Relaxed surfaces of Zn2V2O7 (C2/m)

Miller indices refer to the conventional cell with roughly a = 6.6 Å, b = 8.4 Å, c = 5.0 Å, beta = 104.0°. A slab's termination, or an adsorbate's site, needn't be the most stable one. Unless it was free, the lattice is the bulk crystal's, which may come from another functional.

A (021) slab (21 O, 6 V and 6 Zn atoms), relaxed in r2SCAN+U:
33
Lattice="6.543 0 0 1.9764 6.4028 0 0 0 24.8824" pbc="T T F"
O 4.289 4.581 7.402
O 6.416 3.615 8.851
V 4.426 4.113 8.895
O 7.657 6.235 8.889
Zn 6.158 1.66 9.204
O 4.333 2.261 9.155
O 2.602 4.002 9.402
V 7.624 4.702 9.561
Zn 3.066 1.045 9.802
O 4.859 5.51 9.913
O 1.171 1.502 10.419
O 7.325 4.823 11.258
O 3.476 0.962 11.827
Zn 5.405 5.301 11.92
V 0.998 1.419 12.148
O 4.092 3.786 12.172
O 5.898 1.87 12.513
O 3.102 6.262 12.715
V 4.169 2.233 12.78
O 1.907 2.618 13.046
Zn 1.831 4.707 12.969
O 6.443 5.151 13.64
O 4.049 2.129 14.518
O 2.357 4.508 14.978
Zn 2.165 2.583 15.121
V 6.138 5.305 15.331
O 4.61 6.003 15.478
O 0.901 1.353 15.723
Zn 5.617 1.959 15.694
O 6.109 3.782 16.032
V 2.793 5.907 15.991
O 7.344 6.401 16.03
O 2.923 5.445 17.487

A (021) slab with H added as an adsorbate (1 H, 21 O, 6 V and 6 Zn atoms, net moment 1 μB), relaxed in r2SCAN+U with the first 10 atoms held:
34
Lattice="6.543 0 0 1.9764 6.4028 0 0 0 24.8824" pbc="T T F"
O 4.277 4.548 6.163
O 6.413 3.6 7.621
O 7.695 6.208 7.564
V 4.426 4.094 7.658
O 4.331 2.241 7.913
Zn 6.157 1.633 7.955
O 2.607 4.001 8.179
V 7.627 4.705 8.301
Zn 3.051 1.038 8.549
O 4.864 5.505 8.657
O 1.165 1.484 9.166
O 7.321 4.89 9.997
O 3.482 0.962 10.566
Zn 5.41 5.315 10.696
V 1.019 1.402 10.896
O 4.151 3.764 10.898
O 5.918 1.824 11.268
V 4.193 2.222 11.519
O 3.157 6.239 11.451
O 1.923 2.641 11.748
Zn 1.801 4.739 11.698
O 6.441 5.171 12.436
O 4.06 2.12 13.262
O 2.369 4.517 13.689
Zn 2.176 2.582 13.806
V 6.189 5.263 14.159
O 0.904 1.303 14.269
Zn 5.624 1.921 14.434
O 4.681 5.931 14.425
V 2.79 5.908 14.679
O 6.191 3.713 14.83
O 7.345 6.379 14.891
O 2.929 5.51 16.426
H 3.841 5.374 16.713

A (021) slab with H added as an adsorbate (1 H, 21 O, 6 V and 6 Zn atoms, net moment 1 μB), relaxed in r2SCAN+U with the first 10 atoms held:
34
Lattice="6.543 0 0 1.9764 6.4028 0 0 0 24.8824" pbc="T T F"
O 4.277 4.548 6.163
O 6.413 3.6 7.621
O 7.695 6.208 7.564
V 4.426 4.094 7.658
O 4.331 2.241 7.913
Zn 6.157 1.633 7.955
O 2.607 4.001 8.179
V 7.627 4.705 8.301
Zn 3.051 1.038 8.549
O 4.864 5.505 8.657
O 1.161 1.476 9.172
O 7.331 4.886 9.996
O 3.45 0.965 10.586
Zn 5.411 5.309 10.658
V 0.991 1.412 10.905
O 4.089 3.79 10.863
O 5.888 1.872 11.252
V 4.158 2.257 11.505
O 3.079 6.263 11.5
Zn 1.786 4.721 11.736
O 1.902 2.627 11.792
O 6.397 5.087 12.395
O 4.062 2.214 13.269
Zn 2.179 2.579 13.85
O 2.219 4.523 13.764
V 6.082 5.379 14.079
O 4.511 6.001 14.26
Zn 5.595 2.005 14.428
O 0.88 1.435 14.543
O 5.341 0.083 14.752
V 2.726 5.939 14.761
O 6.018 3.806 15.14
H 6.617 3.755 15.894
O 2.814 5.443 16.257

A (021) slab with H added as an adsorbate (1 H, 21 O, 6 V and 6 Zn atoms, net moment 1 μB), relaxed in r2SCAN+U with the first 10 atoms held:
34
Lattice="6.543 0 0 1.9764 6.4028 0 0 0 24.8824" pbc="T T F"
O 4.277 4.548 6.163
O 6.413 3.6 7.621
O 7.695 6.208 7.564
V 4.426 4.094 7.658
O 4.331 2.241 7.913
Zn 6.157 1.633 7.955
O 2.607 4.001 8.179
V 7.627 4.705 8.301
Zn 3.051 1.038 8.549
O 4.864 5.505 8.657
O 1.192 1.48 9.098
O 7.316 4.883 10.002
O 3.229 1.024 10.628
Zn 5.365 5.29 10.635
V 1.076 1.38 10.849
O 4.018 3.774 10.898
O 5.836 1.771 10.954
V 4.251 2.214 11.426
O 3.034 6.268 11.509
Zn 1.754 4.72 11.756
O 1.605 2.624 11.917
O 6.326 5.212 12.369
O 4.12 2.149 13.157
O 2.275 4.549 13.671
Zn 2.289 2.674 13.817
V 6.126 5.391 14.065
O 4.623 6.096 14.245
Zn 5.605 2.057 14.469
O 5.417 0.145 14.703
O 6.033 3.866 14.801
O 1.082 1.612 14.939
V 2.767 5.906 14.881
H 1.149 1.939 15.845
O 2.881 5.294 16.333

A (021) slab with H added as an adsorbate (1 H, 21 O, 6 V and 6 Zn atoms, net moment 1 μB), relaxed in r2SCAN+U with the first 10 atoms held:
34
Lattice="6.543 0 0 1.9764 6.4028 0 0 0 24.8824" pbc="T T F"
O 4.277 4.548 6.163
O 6.413 3.6 7.621
O 7.695 6.208 7.564
V 4.426 4.094 7.658
O 4.331 2.241 7.913
Zn 6.157 1.633 7.955
O 2.607 4.001 8.179
V 7.627 4.705 8.301
Zn 3.051 1.038 8.549
O 4.864 5.505 8.657
O 1.161 1.501 9.172
O 7.339 4.878 10.009
O 3.586 0.935 10.527
Zn 5.394 5.311 10.685
V 1.035 1.37 10.9
O 4.251 3.691 10.872
O 3.272 6.183 11.349
O 5.966 1.737 11.399
V 4.205 2.177 11.542
O 2.001 2.591 11.714
Zn 1.863 4.738 11.673
O 6.407 5.177 12.441
O 4.06 2.076 13.292
O 2.381 4.53 13.588
Zn 2.114 2.649 13.798
V 6.282 5.125 14.148
O 1.03 1.138 14.157
Zn 5.703 1.796 14.293
O 4.728 5.598 14.582
O 6.493 3.526 14.705
V 2.847 5.855 14.776
O 7.417 6.296 14.883
O 2.895 5.407 16.502
H 3.765 5.259 16.885

A (021) slab with H added as an adsorbate (1 H, 21 O, 6 V and 6 Zn atoms, net moment 1 μB), relaxed in r2SCAN+U with the first 10 atoms held:
34
Lattice="6.543 0 0 1.9764 6.4028 0 0 0 24.8824" pbc="T T F"
O 4.277 4.548 6.163
O 6.413 3.6 7.621
O 7.695 6.208 7.564
V 4.426 4.094 7.658
O 4.331 2.241 7.913
Zn 6.157 1.633 7.955
O 2.607 4.001 8.179
V 7.627 4.705 8.301
Zn 3.051 1.038 8.549
O 4.864 5.505 8.657
O 1.184 1.481 9.126
O 7.302 4.89 9.989
O 3.257 1.018 10.639
Zn 5.393 5.306 10.663
V 1.078 1.382 10.872
O 5.856 1.767 11.025
O 4.073 3.786 10.957
V 4.258 2.21 11.473
O 3.032 6.249 11.51
Zn 1.725 4.717 11.739
O 1.671 2.656 11.887
O 6.417 5.233 12.393
O 4.124 2.16 13.2
H 3.497 4.435 13.431
O 2.569 4.479 13.707
Zn 2.219 2.461 13.874
V 6.044 5.478 14.085
O 4.568 6.28 14.158
Zn 5.615 2.085 14.537
O 5.35 0.067 14.783
O 0.872 1.605 14.779
O 5.848 3.979 14.79
V 2.766 6.107 14.982
O 2.989 5.584 16.449

A (021) slab with H added as an adsorbate (1 H, 21 O, 6 V and 6 Zn atoms, net moment 1 μB), relaxed in r2SCAN+U with the first 10 atoms held:
34
Lattice="6.543 0 0 1.9764 6.4028 0 0 0 24.8824" pbc="T T F"
O 4.277 4.548 6.163
O 6.413 3.6 7.621
O 7.695 6.208 7.564
V 4.426 4.094 7.658
O 4.331 2.241 7.913
Zn 6.157 1.633 7.955
O 2.607 4.001 8.179
V 7.627 4.705 8.301
Zn 3.051 1.038 8.549
O 4.864 5.505 8.657
O 1.156 1.475 9.181
O 7.326 4.885 10
O 3.517 0.951 10.552
Zn 5.415 5.315 10.702
V 1.033 1.383 10.911
O 4.22 3.722 10.857
O 5.944 1.773 11.334
O 3.193 6.208 11.44
V 4.21 2.204 11.52
O 1.963 2.63 11.73
Zn 1.796 4.737 11.695
O 6.44 5.167 12.445
O 4.072 2.128 13.269
O 2.376 4.519 13.673
Zn 2.186 2.591 13.805
O 0.937 1.278 14.233
V 6.221 5.24 14.172
Zn 5.652 1.909 14.406
O 4.698 5.857 14.475
V 2.811 5.898 14.68
O 6.261 3.684 14.834
O 7.368 6.375 14.885
O 2.905 5.526 16.438
H 3.807 5.388 16.751

A (021) slab (21 O, 6 V and 6 Zn atoms), relaxed in r2SCAN+U with the first 10 atoms held:
33
Lattice="6.543 0 0 1.9764 6.4028 0 0 0 24.8824" pbc="T T F"
O 4.277 4.548 6.163
O 6.413 3.6 7.621
O 7.695 6.208 7.564
V 4.426 4.094 7.658
O 4.331 2.241 7.913
Zn 6.157 1.633 7.955
O 2.607 4.001 8.179
V 7.627 4.705 8.301
Zn 3.051 1.038 8.549
O 4.864 5.505 8.657
O 1.156 1.477 9.181
O 7.334 4.88 9.997
O 3.488 0.956 10.569
Zn 5.415 5.304 10.668
V 0.991 1.413 10.913
O 4.128 3.769 10.868
O 5.905 1.859 11.291
V 4.162 2.238 11.518
O 3.105 6.258 11.484
Zn 1.808 4.718 11.713
O 1.929 2.624 11.774
O 6.425 5.104 12.398
O 4.052 2.165 13.264
O 2.334 4.525 13.717
Zn 2.176 2.598 13.864
V 6.132 5.305 14.088
O 4.601 6.001 14.205
O 0.897 1.377 14.445
Zn 5.614 1.991 14.436
V 2.783 5.93 14.72
O 5.361 0.021 14.759
O 6.079 3.811 14.846
O 2.92 5.479 16.218
